Relaxed structures from a DFT study of an adlayer of acac on Co/Si-terminated CoSi2(110)

They can include metastable forms and reference structures, such as a clean host or a free molecule. Learned potentials proposed many of the starting structures, and made any amorphous part.

A slab (35 C, 30 Co, 49 H, 14 O and 60 Si atoms), relaxed in rev-vdW-DF2 with the first 54 atoms held:
188
Lattice="11.3475 0 0 -3.7825 10.6985 0 0 0 30" pbc="T T F"
Co 0 0 6
Si 6.935 0.446 6
Si 9.456 1.337 6
Co 5.043 1.783 6
Si 0.63 2.229 6
Si 3.152 3.12 6
Co -1.261 3.566 6
Si 5.674 4.012 6
Si 8.195 4.904 6
Co 3.783 5.349 6
Si -0.63 5.795 6
Si 1.891 6.687 6
Co -2.522 7.132 6
Si 4.413 7.578 6
Si 6.935 8.47 6
Co 2.522 8.915 6
Si -1.891 9.361 6
Si 0.63 10.253 6
Si 1.261 0.446 7.891
Co 8.195 0.892 7.891
Si 3.783 1.337 7.891
Si 6.304 2.229 7.891
Co 1.891 2.675 7.891
Si 8.826 3.12 7.891
Si 0 4.012 7.891
Co 6.935 4.458 7.891
Si 2.522 4.904 7.891
Si 5.043 5.795 7.891
Co 0.63 6.241 7.891
Si 7.565 6.687 7.891
Si -1.261 7.578 7.891
Co 5.674 8.024 7.891
Si 1.261 8.47 7.891
Si 3.782 9.361 7.891
Co -0.63 9.807 7.891
Si 6.304 10.253 7.891
Co 0 0 9.783
Si 6.935 0.446 9.783
Si 9.456 1.337 9.783
Co 5.043 1.783 9.783
Si 0.63 2.229 9.783
Si 3.152 3.12 9.783
Co -1.261 3.566 9.783
Si 5.674 4.012 9.783
Si 8.195 4.904 9.783
Co 3.783 5.349 9.783
Si -0.63 5.795 9.783
Si 1.891 6.687 9.783
Co -2.522 7.132 9.783
Si 4.413 7.578 9.783
Si 6.935 8.47 9.783
Co 2.522 8.915 9.783
Si -1.891 9.361 9.783
Si 0.63 10.253 9.783
Si 1.358 0.477 11.515
Co 1.9 2.732 11.594
Si 0.002 4.025 11.646
Si -1.213 7.624 11.553
Si 3.8 9.384 11.616
Si 6.342 10.212 11.631
Si 3.846 1.353 11.706
Si 8.891 3.12 11.728
Si 2.543 4.942 11.69
Si 5.016 5.765 11.704
Si 7.58 6.751 11.663
Co 5.638 7.992 11.674
Si 1.341 8.541 11.724
Co -0.62 9.809 11.668
Si 6.303 2.246 11.761
Co 7.001 4.502 11.811
Co 0.62 6.26 11.781
Co 8.217 0.888 11.873
Si 9.845 1.206 13.414
Si 3.136 3.121 13.411
Co -2.442 7.52 13.392
Si 6.909 8.518 13.416
Co -3.363 10.468 13.411
Si 0.791 2.005 13.463
Si 5.626 4.084 13.55
Si 8.396 5.142 13.46
Si 1.96 6.794 13.487
Si 4.407 7.495 13.489
Co 2.727 9.036 13.529
Si 0.657 10.349 13.515
Co -1.089 3.519 13.583
Si -0.694 5.843 13.589
Co 4.98 1.873 13.663
Co 3.701 5.329 13.69
Si 6.882 0.565 13.795
H 0.771 8.402 14.446
H 1.296 4.414 14.639
Si -1.464 9.741 14.582
O 5.741 8.093 14.769
H 7.179 3.087 14.911
O -1.425 8.014 14.988
C 0.958 7.487 15.067
O 8.061 5.446 15.178
C -0.408 6.916 15.266
O 7.543 0.836 15.372
O -0.826 3.386 15.519
C 6.529 3.752 15.519
O 2.826 8.744 15.509
O 4.879 2.119 15.63
C 1.395 4.102 15.685
O 3.474 5.187 15.675
C 7.302 4.834 16.035
C 1.924 8.011 16.024
H 7.384 9.789 15.957
H 5.773 10.467 15.951
O -1.714 10.439 16.091
C 0.242 3.498 16.225
C 5.804 8.375 16.158
C 5.545 2.976 16.269
C 2.517 4.637 16.349
C 6.394 9.699 16.432
H 9.279 2.012 16.515
H 4.947 6.513 16.545
H -1.664 5.833 16.644
C -0.722 6.376 16.635
C 7.486 0.892 16.731
H 1.98 10.428 16.898
H 0.069 5.7 16.963
C 5.332 7.435 16.994
C 8.598 1.697 17.31
H -2.67 8.429 17.252
C 7.441 5.303 17.43
H -0.783 7.204 17.353
C -1.528 10.16 17.415
C 6.522 0.268 17.459
H 3.999 0.608 17.504
H -0.081 1.852 17.531
H 7.86 6.312 17.485
C 1.905 7.845 17.49
H 6.502 9.902 17.5
C 0.145 2.927 17.605
C 5.307 3.17 17.721
H 8.214 2.609 17.792
C 2.617 4.713 17.844
H 1.468 6.904 17.815
H 2.529 1.492 17.86
H 4.983 4.198 17.929
H 8.159 4.634 17.945
H 2.912 7.971 17.9
H 1.304 8.66 17.944
C -2.106 9.053 17.948
C 3.046 0.538 18.043
H 6.519 5.277 18.014
H 9.151 1.159 18.093
H 4.561 2.477 18.11
H 3.39 5.426 18.146
H 1.048 3.036 18.197
H -0.69 3.387 18.157
H 6.24 3.04 18.28
H 2.865 3.751 18.316
H 1.662 5.012 18.298
C 5.25 7.453 18.471
H 4.846 9.552 18.783
C 6.349 0.205 18.92
O 5.052 6.371 19.038
H 3.232 0.425 19.11
C -2.103 8.496 19.305
C 5.341 8.71 19.279
H 6.392 8.996 19.444
O 1.709 10.122 19.363
O 8.632 7.43 19.471
H 1.241 1.314 19.601
H 7.171 2.095 19.657
C 7.13 1.028 19.912
H 8.18 0.698 20.004
O 10.292 0.726 20.155
H -0.327 9.307 20.25
H 4.889 8.53 20.262
O 3.005 2.875 20.382
C 0.955 1.801 20.532
C -1.394 9.145 20.463
H -1.837 10.13 20.685
H 6.638 0.917 20.886
C -0.377 1.482 20.91
C 1.952 2.686 21.046
H -1.503 8.497 21.34
H 10.152 3.104 22.095
C 10.309 2.016 22.166
H 9.336 1.528 22.291
H 0.924 4.098 22.341
C 1.796 3.428 22.36
H 2.701 4.022 22.533
H -0.426 1.836 23.06
H 1.652 2.732 23.2

A slab (35 C, 30 Co, 49 H, 14 O and 60 Si atoms), relaxed in rev-vdW-DF2 with the first 54 atoms held:
188
Lattice="11.3475 0 0 -3.7825 10.6985 0 0 0 30" pbc="T T F"
Co 0 0 6
Si 6.935 0.446 6
Si 9.456 1.337 6
Co 5.043 1.783 6
Si 0.63 2.229 6
Si 3.152 3.12 6
Co -1.261 3.566 6
Si 5.674 4.012 6
Si 8.195 4.904 6
Co 3.783 5.349 6
Si -0.63 5.795 6
Si 1.891 6.687 6
Co -2.522 7.132 6
Si 4.413 7.578 6
Si 6.935 8.47 6
Co 2.522 8.915 6
Si -1.891 9.361 6
Si 0.63 10.253 6
Si 1.261 0.446 7.891
Co 8.195 0.892 7.891
Si 3.783 1.337 7.891
Si 6.304 2.229 7.891
Co 1.891 2.675 7.891
Si 8.826 3.12 7.891
Si 0 4.012 7.891
Co 6.935 4.458 7.891
Si 2.522 4.904 7.891
Si 5.043 5.795 7.891
Co 0.63 6.241 7.891
Si 7.565 6.687 7.891
Si -1.261 7.578 7.891
Co 5.674 8.024 7.891
Si 1.261 8.47 7.891
Si 3.782 9.361 7.891
Co -0.63 9.807 7.891
Si 6.304 10.253 7.891
Co 0 0 9.783
Si 6.935 0.446 9.783
Si 9.456 1.337 9.783
Co 5.043 1.783 9.783
Si 0.63 2.229 9.783
Si 3.152 3.12 9.783
Co -1.261 3.566 9.783
Si 5.674 4.012 9.783
Si 8.195 4.904 9.783
Co 3.783 5.349 9.783
Si -0.63 5.795 9.783
Si 1.891 6.687 9.783
Co -2.522 7.132 9.783
Si 4.413 7.578 9.783
Si 6.935 8.47 9.783
Co 2.522 8.915 9.783
Si -1.891 9.361 9.783
Si 0.63 10.253 9.783
Si 4.053 9.593 11.347
Co 1.931 2.637 11.534
Si 1.327 0.402 11.632
Si 0.061 3.978 11.646
Si 7.452 6.694 11.638
Si 0.939 8.54 11.579
Co 8.3 0.991 11.738
Si 3.768 1.181 11.658
Si 6.282 2.155 11.734
Si 8.913 3.194 11.727
Si 2.55 4.842 11.724
Co 0.658 6.243 11.726
Si -1.297 7.602 11.679
Si 6.411 10.234 11.662
Co 6.932 4.417 11.826
Si 4.955 5.67 11.809
Co 5.398 7.927 11.873
Co 2.826 8.585 12.705
Co -0.846 9.769 12.734
Si 9.806 1.328 13.338
Si 3.171 2.888 13.433
Co 8.742 7.338 13.433
Si 6.877 8.475 13.372
Si 7.08 0.17 13.451
Co 4.956 1.411 13.524
Si 0.829 2.097 13.459
Si 8.292 5.047 13.49
Si -0.774 5.76 13.497
Co -3.59 10.551 13.504
Co -1.01 3.507 13.61
Si 5.583 3.789 13.553
Si 1.982 6.595 13.559
Si 1.213 9.848 13.688
Co 3.706 5.075 13.798
Si 4.291 7.338 13.88
H 0.368 8.036 14.08
H 7.066 2.466 14.675
H 1.462 4.217 14.8
C 0.688 7.387 14.928
Si -1.509 9.456 14.921
O 7.741 0.137 15.041
O 8.188 4.779 15.245
C -0.609 6.712 15.221
O -1.739 7.751 15.174
C 6.517 3.152 15.36
H 6.737 6.934 15.403
O 1.677 9.397 15.416
O 4.791 1.595 15.477
O -2.943 10.243 15.482
O -0.741 3.435 15.58
O 4.374 7.874 15.565
H 9.995 0.917 15.765
O 3.605 4.948 15.807
H 5.793 5.497 15.849
C 1.474 4.03 15.876
C 1.35 8.239 15.861
C 7.462 4.032 16.006
C 5.482 2.442 16.101
H 9.054 2.322 16.151
C 6.173 6.457 16.225
H 6.248 9.332 16.203
C 8.003 0.484 16.311
C 0.244 3.598 16.385
O -0.658 9.849 16.357
C 9.219 1.285 16.451
C 2.619 4.509 16.516
H -1.552 5.364 16.579
C -0.759 6.101 16.568
C 5.021 7.289 16.593
C -3.394 10.409 16.773
H 0.187 5.655 16.85
H 1.76 1.252 17.111
H 6.839 6.306 17.075
H 2.517 7.049 17.12
C 6.871 9.466 17.099
H 2.643 10.108 17.056
C 1.725 7.804 17.22
H -0.989 6.872 17.302
C 7.24 0.051 17.354
H 7.291 8.483 17.361
H 9.613 1.266 17.465
C 5.101 2.735 17.51
C 7.73 4.068 17.461
C 0.988 0.626 17.568
H -2.196 8.172 17.574
H 4.75 0.213 17.701
H 4.082 2.376 17.673
H 5.173 3.802 17.741
H 8.682 4.56 17.679
H 0.878 7.322 17.714
C -0.655 9.581 17.684
H 7.734 3.052 17.863
C -0.044 3.454 17.856
C 4.71 7.581 17.896
H 2.093 8.605 17.861
H 6.234 9.786 17.924
H -0.932 2.841 18.018
C 2.74 4.64 18.014
H 6.954 4.625 18.016
H 4.04 8.406 18.114
H 5.761 2.2 18.207
C -1.47 8.637 18.237
H -0.257 4.438 18.302
H 3.692 5.109 18.274
H 0.795 3.037 18.41
H 1.92 5.255 18.414
C 0.295 10.449 18.422
H 2.671 3.669 18.524
C 7.393 0.14 18.805
H 3.531 0.549 18.949
C 0.923 0.719 19.031
O 5.729 5.734 19.001
C 5.267 6.892 19.048
H 8.83 1.825 19.096
H 0.88 9.905 19.168
O 3.079 9.943 19.488
C 8.022 1.277 19.59
O 1.703 1.498 19.601
C -1.571 8.117 19.59
H 10.299 0.163 19.708
H 7.646 9.506 19.664
H 7.229 2.007 19.826
O -2.437 7.252 19.812
C 7.564 10.578 19.879
C 5.233 7.588 20.389
H 4.703 8.547 20.373
H 0.386 8.367 20.503
H 8.372 0.881 20.552
H 6.278 7.73 20.71
C -0.674 8.578 20.718
H 0.241 0.065 20.933
H -0.758 9.663 20.881
H 4.767 6.92 21.129
H -0.968 8.046 21.63

A slab (35 C, 30 Co, 49 H, 14 O and 60 Si atoms), relaxed in rev-vdW-DF2 with the first 54 atoms held:
188
Lattice="11.3475 0 0 -3.7825 10.6985 0 0 0 30" pbc="T T F"
Co 0 0 6
Si 6.935 0.446 6
Si 9.456 1.337 6
Co 5.043 1.783 6
Si 0.63 2.229 6
Si 3.152 3.12 6
Co -1.261 3.566 6
Si 5.674 4.012 6
Si 8.195 4.904 6
Co 3.783 5.349 6
Si -0.63 5.795 6
Si 1.891 6.687 6
Co -2.522 7.132 6
Si 4.413 7.578 6
Si 6.935 8.47 6
Co 2.522 8.915 6
Si -1.891 9.361 6
Si 0.63 10.253 6
Si 1.261 0.446 7.891
Co 8.195 0.892 7.891
Si 3.783 1.337 7.891
Si 6.304 2.229 7.891
Co 1.891 2.675 7.891
Si 8.826 3.12 7.891
Si 0 4.012 7.891
Co 6.935 4.458 7.891
Si 2.522 4.904 7.891
Si 5.043 5.795 7.891
Co 0.63 6.241 7.891
Si 7.565 6.687 7.891
Si -1.261 7.578 7.891
Co 5.674 8.024 7.891
Si 1.261 8.47 7.891
Si 3.782 9.361 7.891
Co -0.63 9.807 7.891
Si 6.304 10.253 7.891
Co 0 0 9.783
Si 6.935 0.446 9.783
Si 9.456 1.337 9.783
Co 5.043 1.783 9.783
Si 0.63 2.229 9.783
Si 3.152 3.12 9.783
Co -1.261 3.566 9.783
Si 5.674 4.012 9.783
Si 8.195 4.904 9.783
Co 3.783 5.349 9.783
Si -0.63 5.795 9.783
Si 1.891 6.687 9.783
Co -2.522 7.132 9.783
Si 4.413 7.578 9.783
Si 6.935 8.47 9.783
Co 2.522 8.915 9.783
Si -1.891 9.361 9.783
Si 0.63 10.253 9.783
Si 4.051 9.591 11.352
Co 1.927 2.634 11.529
Si 1.331 0.401 11.638
Si 7.458 6.675 11.631
Si 0.956 8.544 11.596
Co 8.308 0.988 11.74
Si 3.769 1.183 11.663
Si 6.286 2.145 11.735
Si 8.914 3.186 11.732
Si 0.057 3.974 11.653
Si 2.538 4.843 11.72
Co 0.648 6.243 11.723
Si -1.281 7.614 11.661
Si 6.411 10.264 11.658
Co 6.924 4.408 11.829
Si 4.947 5.674 11.804
Co 5.399 7.926 11.884
Co 2.839 8.594 12.731
Co -0.838 9.779 12.759
Si 6.923 8.499 13.298
Si 9.801 1.319 13.372
Si 3.146 2.881 13.438
Co -2.583 7.333 13.396
Si 7.091 0.191 13.464
Co 4.956 1.42 13.534
Si 0.828 2.102 13.47
Si 5.53 3.795 13.514
Si 8.297 5.016 13.492
Si -0.775 5.748 13.498
Co -3.573 10.558 13.525
Co -1.014 3.506 13.624
Si 1.966 6.608 13.561
Si 1.227 9.852 13.713
Co 3.687 5.074 13.785
Si 4.289 7.319 13.893
H 0.326 8.05 14.081
H 6.954 2.631 14.732
H 1.488 4.241 14.842
C 0.655 7.393 14.922
O 7.817 0.091 15.038
Si -1.545 9.454 14.952
O 8.061 4.863 15.246
C -0.638 6.705 15.217
O -1.771 7.741 15.152
H 6.607 6.53 15.296
C 6.369 3.282 15.418
O 1.692 9.383 15.437
O 4.775 1.589 15.484
H 8.711 2.38 15.554
O -0.695 3.422 15.592
O 4.36 7.74 15.599
H 7.004 8.205 15.646
O -3.002 10.191 15.566
O 3.666 4.925 15.802
C 1.495 4.09 15.924
C 1.329 8.228 15.859
C 7.226 4.251 16.025
C 5.392 2.474 16.132
C 6.628 7.275 16.101
C 7.931 0.547 16.303
H 9.844 1.403 16.411
C 8.794 1.732 16.426
C 0.266 3.629 16.415
O -0.661 9.789 16.366
C 2.67 4.541 16.533
H -1.593 5.312 16.527
C -0.834 6.087 16.558
C 5.251 7.484 16.574
H 6.132 9.841 16.611
C -3.286 10.66 16.832
H 2.134 1.286 16.872
H 0.101 5.675 16.922
H 7.324 7.001 16.893
H 2.368 6.875 17.015
H 3.229 9.563 17.019
C 1.695 7.721 17.194
H 8.632 2.308 17.337
H -1.149 6.847 17.271
C 3.678 10.493 17.335
C 6.858 10.037 17.407
C 1.321 0.843 17.452
C 7.292 4.611 17.469
C 5.07 2.595 17.578
H 1.212 10.573 17.622
H 8.153 5.25 17.686
H 0.81 7.328 17.706
H -2.264 8.185 17.728
C -0.618 9.511 17.699
H 4.078 2.177 17.772
H 6.389 5.166 17.767
H 2.176 8.451 17.844
C -0.103 3.461 17.87
H 5.112 3.623 17.933
C 4.875 7.455 17.891
H 7.108 9.074 17.886
H -0.598 2.496 18.011
C 2.833 4.694 18.026
H 7.34 3.718 18.106
H 3.83 7.573 18.137
H 5.798 2.003 18.155
H -0.824 4.238 18.165
H 3.771 5.221 18.232
H 6.381 10.665 18.16
C -1.462 8.637 18.31
C 0.497 10.233 18.377
H 0.75 3.517 18.545
H 2.829 3.723 18.539
H 2.007 5.281 18.453
C 3.765 10.629 18.782
H 3.895 0.413 18.911
C 1.405 1.093 18.893
O 6.976 7.417 19.047
H 8.978 1.593 19.09
C 5.738 7.312 19.056
H 1.02 9.615 19.111
O 2.316 1.828 19.312
C 8.082 1.141 19.529
O 3.329 9.695 19.479
H 7.31 1.927 19.578
C -1.236 7.972 19.606
O -1.526 6.777 19.71
H -3.435 10.072 19.755
C 0.503 0.447 19.923
H 10.863 0.933 19.929
H 4.374 6.162 20.295
C 5.022 7.051 20.365
H 8.294 0.83 20.56
H 4.364 7.904 20.599
C -0.651 8.7 20.802
H -0.756 9.79 20.751
H 0.959 0.61 20.907
H 0.421 8.462 20.897
H 5.757 6.91 21.165
H -1.149 8.313 21.701

A slab (30 Co and 60 Si atoms), relaxed in rev-vdW-DF2 with the first 54 atoms held:
90
Lattice="11.3475 0 0 -3.7825 10.6985 0 0 0 30" pbc="T T F"
Co 0 0 6
Si 6.935 0.446 6
Si 9.456 1.337 6
Co 5.043 1.783 6
Si 0.63 2.229 6
Si 3.152 3.12 6
Co -1.261 3.566 6
Si 5.674 4.012 6
Si 8.195 4.904 6
Co 3.783 5.349 6
Si -0.63 5.795 6
Si 1.891 6.687 6
Co -2.522 7.132 6
Si 4.413 7.578 6
Si 6.935 8.47 6
Co 2.522 8.915 6
Si -1.891 9.361 6
Si 0.63 10.253 6
Si 1.261 0.446 7.891
Co 8.195 0.892 7.891
Si 3.783 1.337 7.891
Si 6.304 2.229 7.891
Co 1.891 2.675 7.891
Si 8.826 3.12 7.891
Si 0 4.012 7.891
Co 6.935 4.458 7.891
Si 2.522 4.904 7.891
Si 5.043 5.795 7.891
Co 0.63 6.241 7.891
Si 7.565 6.687 7.891
Si -1.261 7.578 7.891
Co 5.674 8.024 7.891
Si 1.261 8.47 7.891
Si 3.782 9.361 7.891
Co -0.63 9.807 7.891
Si 6.304 10.253 7.891
Co 0 0 9.783
Si 6.935 0.446 9.783
Si 9.456 1.337 9.783
Co 5.043 1.783 9.783
Si 0.63 2.229 9.783
Si 3.152 3.12 9.783
Co -1.261 3.566 9.783
Si 5.674 4.012 9.783
Si 8.195 4.904 9.783
Co 3.783 5.349 9.783
Si -0.63 5.795 9.783
Si 1.891 6.687 9.783
Co -2.522 7.132 9.783
Si 4.413 7.578 9.783
Si 6.935 8.47 9.783
Co 2.522 8.915 9.783
Si -1.891 9.361 9.783
Si 0.63 10.253 9.783
Co 1.891 2.674 11.613
Co 0.63 6.241 11.613
Co -0.631 9.808 11.613
Si 1.259 0.446 11.695
Co 8.195 0.892 11.678
Si 3.784 1.337 11.695
Si 6.29 2.224 11.692
Si 8.841 3.124 11.693
Si -0.001 4.012 11.695
Co 6.935 4.458 11.681
Si 2.523 4.903 11.695
Si 5.029 5.791 11.693
Si 7.579 6.691 11.693
Si -1.262 7.578 11.694
Co 5.674 8.023 11.677
Si 1.262 8.47 11.695
Si 3.768 9.357 11.693
Si 6.318 10.257 11.693
Si 6.875 0.426 13.502
Si 9.516 1.356 13.503
Si 5.608 3.991 13.498
Si 8.261 4.924 13.5
Si 4.353 7.56 13.503
Si 6.994 8.489 13.503
Co 0.021 0.007 13.565
Co 5.022 1.775 13.565
Si 0.693 2.252 13.563
Si 3.092 3.098 13.561
Co -1.238 3.572 13.564
Co 3.76 5.343 13.566
Si -0.571 5.818 13.561
Si 1.831 6.665 13.56
Co -2.501 7.141 13.565
Co 2.501 8.909 13.565
Si -1.831 9.385 13.56
Si 0.571 10.229 13.56
